Relaxed surfaces of MgZnSe2 (Pmn21)

Miller indices refer to the conventional cell with roughly a = 4.1 Å, b = 8.3 Å, c = 5.9 Å. A slab's termination, or an adsorbate's site, needn't be the most stable one. Unless it was free, the lattice is the bulk crystal's, which may come from another functional.

A (100) slab (6 Mg, 12 Se and 6 Zn atoms), relaxed in r2SCAN:
24
Lattice="5.8045 0 0 0 8.2323 0 0 0 24.5614" pbc="T T F"
Se 1.501 7.128 6.949
Se 1.347 3.175 7.067
Mg 2.608 1.06 7.552
Zn 2.549 5.131 7.688
Zn 0.078 3.125 9.138
Mg 0.077 7.152 9.062
Se 4.498 1.081 9.216
Se 4.363 5.078 9.272
Se 1.445 3.143 11.234
Se 1.576 7.153 11.182
Mg 2.994 1.07 11.309
Zn 2.945 5.105 11.31
Zn 0.043 3.127 13.251
Se 4.348 5.089 13.327
Mg 0.092 7.162 13.252
Se 4.479 1.079 13.379
Se 1.46 3.155 15.289
Se 1.596 7.151 15.346
Zn 2.98 5.107 15.424
Mg 2.98 1.081 15.5
Zn 5.452 3.102 16.873
Mg 5.51 7.172 17.009
Se 4.249 5.058 17.494
Se 4.403 1.104 17.612

A (100) slab with CO added as an adsorbate (1 C, 12 Mg, 1 O, 24 Se and 12 Zn atoms), relaxed in r2SCAN with the first 24 atoms held:
50
Lattice="5.8045 8.2323 0 -5.8045 8.2323 0 0 0 24.5614" pbc="T T F"
Se -4.304 7.128 5.699
Se 1.501 7.128 5.699
Se 1.347 3.175 5.817
Se 1.347 11.407 5.817
Mg -3.196 9.293 6.302
Mg 2.608 9.293 6.302
Zn -3.255 5.131 6.438
Zn 2.549 5.131 6.438
Mg 0.077 7.152 7.812
Mg 0.077 15.384 7.812
Zn 0.078 3.125 7.888
Zn 0.078 11.357 7.888
Se -1.442 5.078 8.022
Se -1.307 9.314 7.966
Se 4.498 9.314 7.966
Se -1.442 13.31 8.022
Se -4.228 7.153 9.932
Se 1.576 7.153 9.932
Se 1.445 3.143 9.984
Se 1.445 11.376 9.984
Zn -2.859 5.105 10.06
Zn 2.945 5.105 10.06
Mg -2.81 9.303 10.059
Mg 2.994 9.303 10.059
Zn 0.049 3.124 12.006
Mg 0.083 7.159 12.002
Zn 0.045 11.359 12.003
Mg 0.093 15.391 12
Se -1.457 5.083 12.078
Se -1.326 9.313 12.127
Se 4.482 9.31 12.126
Se -1.456 13.319 12.078
Se 1.464 3.137 14.049
Se 1.458 11.397 14.046
Se 1.594 7.15 14.076
Se -4.21 7.15 14.096
Zn -2.813 5.116 14.177
Zn 2.967 5.107 14.164
Mg 2.968 9.312 14.231
Mg -2.803 9.295 14.258
Zn -0.364 3.099 15.623
Zn -0.357 11.335 15.631
Mg -0.308 15.407 15.739
Mg -0.155 7.165 15.911
Se -1.541 5.066 16.243
Se -1.567 13.296 16.245
Se -1.387 9.333 16.371
Se 4.378 9.33 16.358
C 1.181 7.111 17.833
O 1.735 7.118 18.808
